Relaxed structures: In0.25Al0.1875Ga0.5625As/In0.1875Al0.8125As0.75P0.25 on GaAs(001)

Each layer is strained to the substrate's lattice, and an alloy is one quasirandom cell.

A superlattice of the two layers (Al24As42Ga12In12P6), relaxed in r2SCAN:
96
Lattice="7.9917 0 0 0 7.9917 0 0 0 34.7793" pbc="T T T"
Ga 4.027 4.019 0.754
Ga 7.97 4.061 0.755
In 7.97 7.922 0.817
In 4.021 7.977 0.782
As 1.991 4.111 2.133
As 6.013 4.024 2.237
As 2.009 7.879 2.372
As 5.985 7.987 2.468
In 1.97 2.065 3.731
Al 6.021 2.063 3.743
Ga 1.989 5.926 3.768
Al 6.006 5.945 3.768
As 3.997 5.879 5.144
As 4.089 2.108 5.195
As 0.001 5.972 5.219
As 7.9 2.004 5.295
Ga 4.005 4.005 6.674
Ga 7.983 4.005 6.672
In 4.008 7.976 6.667
Ga 7.984 7.968 6.684
As 1.996 3.993 8.068
As 5.995 3.999 8.081
As 1.912 7.99 8.196
As 6.086 7.98 8.215
Ga 1.979 2.046 9.548
Al 6.011 2.044 9.543
Ga 1.98 5.943 9.545
Ga 6.008 5.938 9.539
As 3.999 2.089 10.933
As 4.006 5.904 10.923
As 7.987 2.11 10.969
As 7.978 5.883 10.957
Ga 4.008 4.005 12.449
Ga 7.98 4.005 12.488
In 4.022 7.985 12.456
In 7.964 7.986 12.456
As 5.985 3.984 13.934
As 2.006 4.066 13.865
As 1.997 7.904 14.023
As 5.993 0.018 14.123
Ga 1.997 5.952 15.418
Al 5.994 5.954 15.406
In 1.999 2.027 15.475
Al 5.989 2.04 15.462
As 4.002 5.969 16.825
As 7.984 5.966 16.835
As 4.098 2.003 16.992
As 7.887 2.005 16.987
Al 4.002 4.039 18.311
Al 7.984 4.03 18.322
Al 4.045 7.93 18.303
Al 7.94 7.938 18.311
As 2.003 4.086 19.708
As 5.987 4.101 19.702
As 2.002 7.898 19.67
P 5.987 7.881 19.668
Al 5.989 6.043 21.14
In 2.038 1.986 21.237
In 5.958 1.951 21.157
Al 2.001 6.004 21.205
As 4.03 6.007 22.597
As 7.955 6.008 22.59
P 4.029 1.994 22.785
As 7.963 1.996 22.783
Al 4.06 0.004 24.048
Al 4.065 4 24.041
Al 7.921 4.047 24.075
Al 7.926 7.95 24.082
As 2.005 4.098 25.373
As 2.005 7.893 25.361
P 5.985 4.006 25.466
P 5.985 7.987 25.459
Al 5.994 1.994 26.8
Al 5.987 6.002 26.789
In 1.994 1.987 26.885
Al 2.003 6.009 26.866
As 4.019 6.017 28.235
As 7.967 6.017 28.236
As 4.12 1.978 28.362
As 7.864 1.977 28.367
Al 4.021 4.037 29.654
Al 7.966 4.033 29.665
Al 4.061 7.949 29.739
Al 7.925 7.953 29.752
As 2.004 4.084 31.021
As 5.987 4.099 31.066
As 2.006 7.913 31.093
P 5.985 7.901 31.133
Al 5.988 6.01 32.543
In 2.044 2.036 32.617
In 5.956 1.999 32.591
Al 2.005 5.966 32.563
As 7.976 5.919 33.947
As 4.014 5.914 33.97
P 4.009 2.092 34.187
As 7.987 2.074 34.175
